Relaxed surfaces of MnPt4 (P2/m)

Miller indices refer to the conventional cell with roughly a = 4.8 Å, b = 2.8 Å, c = 11.4 Å, beta = 98.0°. A slab's termination, or an adsorbate's site, needn't be the most stable one. Unless it was free, the lattice is the bulk crystal's, which may come from another functional.

A (001) slab (4 Mn and 16 Pt atoms), relaxed in RPBE:
20
Lattice="4.828 0 0 0 5.6607 0 0 0 23.3439" pbc="T T F"
Pt 4.813 0 7.144
Pt 4.813 2.83 7.144
Pt 2.43 1.415 7.164
Pt 2.43 4.246 7.164
Mn 3.202 0 9.359
Pt 0.785 1.415 9.426
Mn 3.202 2.83 9.359
Pt 0.785 4.246 9.426
Pt 1.589 0 11.672
Pt 4.003 1.415 11.672
Pt 1.589 2.83 11.672
Pt 4.003 4.246 11.672
Pt 2.392 1.415 13.917
Pt 2.392 4.246 13.917
Mn 4.803 0 13.985
Mn 4.803 2.83 13.985
Pt 3.192 0 16.2
Pt 0.747 1.415 16.18
Pt 3.192 2.83 16.2
Pt 0.747 4.246 16.18

A (001) slab with H added as an adsorbate (1 H, 8 Mn and 32 Pt atoms), relaxed in RPBE with the first 24 atoms held:
41
Lattice="4.828 5.6607 0 -4.828 5.6607 0 0 0 23.3439" pbc="T T F"
Pt -0.015 2.83 5.894
Pt -2.398 4.246 5.914
Pt 2.43 4.246 5.914
Pt -0.015 5.661 5.894
Pt 4.813 5.661 5.894
Pt -2.398 7.076 5.914
Pt 2.43 7.076 5.914
Pt -0.015 8.491 5.894
Mn -1.626 2.83 8.109
Mn -1.626 5.661 8.109
Mn 3.202 5.661 8.109
Mn -1.626 8.491 8.109
Pt 0.785 1.415 8.176
Pt 0.785 4.246 8.176
Pt 0.785 7.076 8.176
Pt 0.785 9.906 8.176
Pt -0.825 1.415 10.422
Pt 1.589 2.83 10.422
Pt -0.825 4.246 10.422
Pt -3.239 5.661 10.422
Pt 1.589 5.661 10.422
Pt -0.825 7.076 10.422
Pt 1.589 8.491 10.422
Pt -0.825 9.906 10.422
Pt -2.436 4.234 12.674
Pt 2.392 4.257 12.674
Mn -0.032 5.662 12.732
Pt -2.453 7.076 12.668
Pt 2.395 7.076 12.678
Mn -0.032 8.49 12.732
Mn -0.026 2.831 12.754
Mn 4.801 5.66 12.754
Pt 0.746 4.269 14.938
Pt -1.648 5.66 14.948
Pt 0.72 7.076 14.929
Pt -1.648 8.492 14.948
Pt 0.747 9.883 14.938
Pt 0.777 1.415 14.978
Pt -1.657 2.866 14.993
Pt 3.171 5.625 14.993
H -0.88 1.415 15.863

A (001) slab with H added as an adsorbate (1 H, 8 Mn and 32 Pt atoms, net moment 0.1 μB), relaxed in RPBE with the first 24 atoms held:
41
Lattice="4.828 5.6607 0 -4.828 5.6607 0 0 0 23.3439" pbc="T T F"
Pt -0.015 2.83 5.894
Pt -2.398 4.246 5.914
Pt 2.43 4.246 5.914
Pt -0.015 5.661 5.894
Pt 4.813 5.661 5.894
Pt -2.398 7.076 5.914
Pt 2.43 7.076 5.914
Pt -0.015 8.491 5.894
Mn -1.626 2.83 8.109
Mn -1.626 5.661 8.109
Mn 3.202 5.661 8.109
Mn -1.626 8.491 8.109
Pt 0.785 1.415 8.176
Pt 0.785 4.246 8.176
Pt 0.785 7.076 8.176
Pt 0.785 9.906 8.176
Pt -0.825 1.415 10.422
Pt 1.589 2.83 10.422
Pt -0.825 4.246 10.422
Pt -3.239 5.661 10.422
Pt 1.589 5.661 10.422
Pt -0.825 7.076 10.422
Pt 1.589 8.491 10.422
Pt -0.825 9.906 10.422
Mn -0.023 2.826 12.735
Pt 2.385 4.237 12.663
Pt -2.418 4.265 12.685
Mn -0.018 5.661 12.741
Mn 4.803 5.661 12.738
Pt -2.418 7.057 12.685
Pt 2.385 7.084 12.663
Mn -0.023 8.496 12.735
Pt 0.725 1.419 14.935
Pt -1.655 2.823 14.942
Pt 0.737 4.24 14.929
Pt 3.174 5.661 14.94
Pt 0.737 7.082 14.929
Pt -1.655 8.498 14.942
Pt 0.725 9.902 14.935
Pt -1.674 5.661 15.049
H -1.353 5.661 16.583

A (001) slab with H added as an adsorbate (1 H, 8 Mn and 32 Pt atoms, net moment 0.1 μB), relaxed in RPBE with the first 24 atoms held:
41
Lattice="4.828 5.6607 0 -4.828 5.6607 0 0 0 23.3439" pbc="T T F"
Pt -0.015 2.83 5.894
Pt -2.398 4.246 5.914
Pt 2.43 4.246 5.914
Pt -0.015 5.661 5.894
Pt 4.813 5.661 5.894
Pt -2.398 7.076 5.914
Pt 2.43 7.076 5.914
Pt -0.015 8.491 5.894
Mn -1.626 2.83 8.109
Mn -1.626 5.661 8.109
Mn 3.202 5.661 8.109
Mn -1.626 8.491 8.109
Pt 0.785 1.415 8.176
Pt 0.785 4.246 8.176
Pt 0.785 7.076 8.176
Pt 0.785 9.906 8.176
Pt -0.825 1.415 10.422
Pt 1.589 2.83 10.422
Pt -0.825 4.246 10.422
Pt -3.239 5.661 10.422
Pt 1.589 5.661 10.422
Pt -0.825 7.076 10.422
Pt 1.589 8.491 10.422
Pt -0.825 9.906 10.422
Pt -2.435 4.24 12.672
Pt 2.376 4.247 12.668
Mn -0.031 5.66 12.734
Mn 4.797 5.662 12.734
Pt -2.452 7.075 12.668
Pt 2.393 7.081 12.672
Mn -0.031 8.491 12.731
Mn -0.029 2.83 12.759
Pt 3.184 5.638 14.945
Pt -1.644 5.684 14.945
Pt 0.751 7.072 14.93
Pt -1.613 8.491 14.947
Pt 0.751 9.91 14.93
Pt 0.772 1.384 14.988
Pt -1.665 2.83 15
Pt 0.772 4.276 14.988
H -0.109 2.83 15.871

A (001) slab (8 Mn and 32 Pt atoms), relaxed in RPBE with the first 24 atoms held:
40
Lattice="4.828 5.6607 0 -4.828 5.6607 0 0 0 23.3439" pbc="T T F"
Pt -0.015 2.83 5.894
Pt -2.398 4.246 5.914
Pt 2.43 4.246 5.914
Pt -0.015 5.661 5.894
Pt 4.813 5.661 5.894
Pt -2.398 7.076 5.914
Pt 2.43 7.076 5.914
Pt -0.015 8.491 5.894
Mn -1.626 2.83 8.109
Mn -1.626 5.661 8.109
Mn 3.202 5.661 8.109
Mn -1.626 8.491 8.109
Pt 0.785 1.415 8.176
Pt 0.785 4.246 8.176
Pt 0.785 7.076 8.176
Pt 0.785 9.906 8.176
Pt -0.825 1.415 10.422
Pt 1.589 2.83 10.422
Pt -0.825 4.246 10.422
Pt -3.239 5.661 10.422
Pt 1.589 5.661 10.422
Pt -0.825 7.076 10.422
Pt 1.589 8.491 10.422
Pt -0.825 9.906 10.422
Mn -0.027 2.83 12.739
Pt -2.439 4.246 12.667
Pt 2.389 4.246 12.667
Mn -0.027 5.661 12.739
Mn 4.801 5.662 12.739
Pt -2.438 7.076 12.667
Pt 2.39 7.076 12.667
Mn -0.027 8.491 12.739
Pt 0.748 1.415 14.931
Pt -1.638 2.83 14.947
Pt 0.747 4.245 14.932
Pt -1.637 5.66 14.947
Pt 3.19 5.661 14.947
Pt 0.746 7.076 14.932
Pt -1.637 8.492 14.947
Pt 0.747 9.907 14.932
